Relaxed point defects in K3YSi2O7 (P63/mcm)

Each is one defect in a periodic cell, named by the atoms that it adds and removes. Nearby atoms may have rearranged, and its site needn't be the most stable one. Unless it was free, the lattice is the bulk crystal's, which may come from another functional.

One O vacancy (K18O41Si12Y6), relaxed in r2SCAN:
77
Lattice="4.9291 8.5375 0 4.9291 -8.5375 0 0 0 -14.353" pbc="T T T"
Y 4.959 -2.832 -14.309
K 0.009 0 -14.349
Y 4.959 2.832 -14.309
O 6.817 -2.77 -13.073
K 6.639 0 -13.057
O 6.817 2.77 -13.073
O 4.193 -4.47 -13.01
K 1.704 -2.797 -13.018
K 1.704 2.797 -13.018
O 4.193 4.47 -13.01
O 4.08 -1.324 -12.783
O 4.08 1.324 -12.783
Si 3.304 -5.624 -12.305
Si 3.304 5.624 -12.305
O 4.102 -7.03 -12.235
O 1.806 0 -12.249
O 4.102 7.03 -12.235
Si 3.439 0 -12.04
O 2.954 -5.077 -10.765
K 5.042 -2.961 -10.765
Y 0.06 0 -10.765
K 5.042 2.961 -10.765
O 2.954 5.077 -10.765
Si 3.439 0 -9.49
O 4.102 -7.03 -9.294
O 1.806 0 -9.28
O 4.102 7.03 -9.294
Si 3.304 -5.624 -9.225
Si 3.304 5.624 -9.225
O 4.08 -1.324 -8.747
O 4.08 1.324 -8.747
O 4.193 -4.47 -8.52
K 1.704 -2.797 -8.511
O 6.817 -2.77 -8.457
K 6.639 0 -8.472
K 1.704 2.797 -8.511
O 6.817 2.77 -8.457
O 4.193 4.47 -8.52
Y 4.959 -2.832 -7.22
K 0.009 0 -7.181
Y 4.959 2.832 -7.22
O 3.091 -2.729 -5.953
K 3.241 0 -6.019
O 3.091 2.729 -5.953
K 3.308 -5.699 -5.877
O 5.902 -1.319 -5.872
O 5.902 1.319 -5.872
K 3.308 5.699 -5.877
O 5.757 -4.425 -5.812
O 5.757 4.425 -5.812
O 5.795 -7.013 -5.066
Si 1.696 -2.917 -5.138
Si 6.481 0 -5.131
O 8.101 0 -5.066
Si 1.696 2.917 -5.138
O 5.795 7.013 -5.066
O 2.104 -3.416 -3.588
K 4.927 -2.817 -3.588
Y 0.001 0 -3.588
O 5.843 0 -3.588
K 4.927 2.817 -3.588
O 2.104 3.416 -3.588
O 5.795 -7.013 -2.11
O 8.101 0 -2.111
O 5.795 7.013 -2.11
Si 1.696 -2.917 -2.038
Si 6.481 0 -2.045
Si 1.696 2.917 -2.038
O 5.757 -4.425 -1.365
O 5.757 4.425 -1.365
K 3.308 -5.699 -1.299
O 5.902 -1.319 -1.304
O 5.902 1.319 -1.304
K 3.308 5.699 -1.299
O 3.091 -2.729 -1.223
K 3.241 0 -1.157
O 3.091 2.729 -1.223
